Relaxed point defects in NbP (I41md)

Each is one defect in a periodic cell, named by the atoms that it adds and removes. Nearby atoms may have rearranged, and its site needn't be the most stable one. Unless it was free, the lattice is the bulk crystal's, which may come from another functional.

One interstitial Cl atom (ClNb32P32), relaxed in r2SCAN with the lattice free:
65
Lattice="6.7545 6.6707 0.015 6.7545 -6.6707 0.015 -0.0258 0 -11.5025" pbc="T T T"
Nb 3.393 -3.355 -11.48
Nb 6.763 -3.326 -11.481
Nb 0.035 0 -11.498
Nb 3.382 0 -11.492
Nb 6.763 3.327 -11.481
Nb 3.393 3.356 -11.48
P 8.428 0 -9.823
P 5.08 -3.342 -9.572
P 8.457 -3.344 -9.577
P 1.716 0 -9.568
P 5.054 0 -9.599
P 11.844 0 -9.586
P 5.08 3.343 -9.571
P 8.457 3.345 -9.577
Nb 10.117 -1.643 -8.669
Nb 10.117 1.644 -8.669
Nb 6.788 -5.008 -8.611
Nb 3.396 -1.682 -8.605
Nb 6.746 -1.635 -8.639
Nb 6.746 1.636 -8.639
Nb 3.396 1.683 -8.605
Nb 6.788 5.009 -8.611
P 8.458 0 -7.582
P 6.815 -3.322 -6.696
P 10.156 -3.267 -6.674
P 0.169 0 -6.672
P 3.399 0 -6.675
P 6.815 3.322 -6.696
P 10.156 3.268 -6.674
P 6.463 0 -6.589
Cl 10.766 0 -6.551
Nb 5.27 -4.935 -5.654
Nb 1.757 -1.698 -5.719
Nb 5.049 -1.742 -5.699
Nb 8.386 -1.64 -5.739
Nb 8.386 1.641 -5.739
Nb 1.757 1.699 -5.719
Nb 5.049 1.743 -5.699
Nb 5.27 4.936 -5.654
P 3.408 -1.676 -3.78
P 6.77 -1.681 -3.794
P 10.191 -1.668 -3.831
P 3.408 1.677 -3.78
P 6.77 1.682 -3.794
P 10.191 1.669 -3.831
P 6.845 -4.997 -3.747
P 6.845 4.998 -3.747
Nb 5.102 0 -2.862
Nb 8.492 0 -2.914
Nb 5.108 -3.343 -2.847
Nb 8.497 -3.327 -2.837
Nb 1.755 0 -2.838
Nb 11.874 0 -2.838
Nb 5.108 3.343 -2.847
Nb 8.497 3.328 -2.837
P 8.479 -1.658 -0.961
P 8.479 1.659 -0.961
P 5.132 -5.005 -0.94
P 1.736 -1.68 -0.927
P 5.077 -1.681 -0.941
P 1.736 1.681 -0.927
P 5.077 1.682 -0.941
P 5.132 5.005 -0.94
Nb 6.75 0 -0.046
Nb 10.196 0 -0.032
